Relaxed structures: GaAs0.5Sb0.5/AlAs on In0.045Ga0.955As(110)

Each layer is strained to the substrate's lattice, and an alloy is one quasirandom cell.

Bulk GaAs0.5Sb0.5, strained in its (110) plane (8 As, 16 Ga and 8 Sb atoms), relaxed in r2SCAN+rVV10:
32
Lattice="8.02 0 0 0 11.342 0 0 0 8.5114" pbc="T T T"
Ga 3.903 0.032 0.953
As 1.974 4.167 1.04
As 6.052 4.177 1.025
Ga 0.011 5.593 0.971
Sb 6.037 9.94 1.028
As 1.959 9.966 1.016
Ga 0.085 0.134 1.059
Ga 4.007 5.489 1.06
Ga 6.125 2.862 3.073
Ga 1.999 8.651 3.061
As 0.04 1.444 3.159
Sb 3.993 1.424 3.172
Ga 1.917 2.946 3.19
Sb 0.035 7.013 3.171
Sb 3.968 7.012 3.156
Ga 6.012 8.541 3.197
Ga 0.012 0.232 5.318
As 1.96 4.164 5.35
Sb 6.039 4.179 5.337
Ga 3.887 5.594 5.32
Sb 1.976 9.938 5.341
Ga 0.103 5.695 5.434
Sb 6.051 9.95 5.361
Ga 4.006 0.137 5.454
Ga 6.134 8.419 7.448
As 0.027 1.442 7.475
As 3.977 1.462 7.492
Ga 6.022 2.773 7.544
Ga 1.99 2.862 7.456
As 0.05 7.003 7.49
Sb 3.982 7.011 7.478
Ga 1.905 8.537 7.553

Bulk AlAs, strained in its (110) plane (AlAs), relaxed in r2SCAN+rVV10:
{"group": "Imm2", "cell": {"a": 4.004, "b": 4.01, "c": 5.671}, "sites": [["Al", "2a", 0, 0, 0.2501], ["As", "2b", 0, 0.5, 0.4999]]}

A superlattice of the two layers (32 Al, 48 As, 32 Ga and 16 Sb atoms), relaxed in r2SCAN:
128
Lattice="8.02 0 0 0 11.342 0 0 0 33.0398" pbc="T T T"
Ga 3.914 0.046 0.984
As 1.991 4.213 1.037
As 6.033 4.22 0.989
Ga 0.005 5.626 0.966
Ga 4.008 5.593 0.963
Sb 6.029 9.928 1.04
As 1.978 9.952 0.989
Ga 0.083 0.12 1.087
Ga 6.116 2.902 3.048
As 0.043 1.486 3.148
Sb 3.966 7.033 3.129
Ga 2.003 8.678 3.054
Sb 3.99 1.457 3.181
Ga 1.927 2.995 3.192
Sb 0.042 7.032 3.177
Ga 6.013 8.551 3.216
Ga 0.01 0.272 5.308
Sb 6.043 4.204 5.324
Ga 3.887 5.613 5.296
Sb 1.971 9.97 5.331
As 1.959 4.188 5.36
Ga 0.106 5.721 5.441
Sb 6.055 9.981 5.367
Ga 4.006 0.163 5.457
As 0.026 1.468 7.472
As 3.982 1.484 7.497
Ga 6.024 2.803 7.536
Ga 1.994 2.882 7.464
As 0.049 7.035 7.495
Sb 3.983 7.04 7.455
Ga 6.134 8.453 7.46
Ga 1.906 8.567 7.545
Ga 3.904 0.058 9.473
As 6.05 4.21 9.529
Ga 0.012 5.621 9.487
As 1.96 9.99 9.525
Ga 0.081 0.154 9.564
As 1.978 4.2 9.552
Ga 4.008 5.526 9.558
Sb 6.034 9.957 9.567
Ga 6.122 2.893 11.578
Ga 1.999 8.676 11.572
As 0.04 1.482 11.651
Sb 3.99 1.456 11.69
Ga 1.918 2.984 11.705
Sb 0.04 7.032 11.697
Sb 3.964 7.032 11.669
Ga 6.013 8.553 11.741
Ga 0.005 0.27 13.8
Sb 6.042 4.202 13.844
Ga 3.892 5.615 13.838
Sb 1.968 9.971 13.842
As 1.953 4.192 13.877
Sb 6.056 9.979 13.897
Ga 4.007 0.158 13.966
Ga 0.093 5.734 13.976
As 0.013 1.43 15.972
As 3.992 1.444 16.027
Ga 6.018 2.799 16.05
Ga 1.997 2.858 15.964
Sb 3.998 7.049 15.988
As 0.026 7.052 16.037
Ga 6.12 8.515 16.042
Ga 1.914 8.557 16.045
Al 0.002 0.008 17.996
As 1.987 4.207 18.026
Al 0.005 5.638 18.037
As 6.028 9.934 18.031
Al 4.005 11.325 18.001
As 6.036 4.211 18.057
Al 4.009 5.563 18.131
As 1.99 9.941 18.05
As 4.013 1.387 20.019
As 8.017 1.384 20.03
Al 1.998 2.788 20.023
Al 6.022 2.796 20.048
As 8.018 7.072 20.024
Al 2.001 8.484 20.028
Al 6.018 8.493 20.022
As 4.012 7.074 20.055
As 2.006 4.229 22.016
As 6.013 4.232 22.036
Al 0 5.645 22.024
Al 4.009 5.65 22.048
As 2.007 9.896 22.035
As 6.013 9.898 22.03
Al 0 11.306 22.03
Al 4.01 11.314 22.025
As 0.001 1.393 24.029
As 4.009 1.396 24.024
Al 2.004 2.812 24.023
Al 6.016 2.809 24.034
As 0.001 7.06 24.027
As 4.009 7.063 24.047
Al 2.004 8.479 24.037
Al 6.015 8.475 24.026
As 2.004 4.221 26.033
As 6.016 4.224 26.038
Al 0.001 5.641 26.028
Al 4.009 5.638 26.04
As 2.004 9.902 26.035
As 6.016 9.904 26.016
Al 0 11.319 26.036
Al 4.01 11.317 26.025
As 4.012 1.387 28.03
Al 2.005 2.797 28.034
Al 6.015 2.805 28.041
As 4.011 7.07 28.029
As 8.019 7.068 28.023
Al 2.005 8.482 28.036
Al 6.015 8.486 28.012
As 8.018 1.384 28.051
As 2.007 4.227 30.025
As 6.012 4.232 30.037
Al 0.008 5.631 30.011
Al 4.002 5.642 30.02
As 2.007 9.896 30.045
As 6.013 9.898 30.014
Al 4.007 11.315 30.037
Al 0.003 11.308 30.062
As 0.013 1.424 32.046
As 3.996 1.431 32.012
Al 2 2.831 32.042
Al 6.02 2.807 32.037
As 0.022 7.042 32.007
As 3.989 7.044 32.024
Al 6.021 8.401 31.952
Al 1.998 8.484 32.05
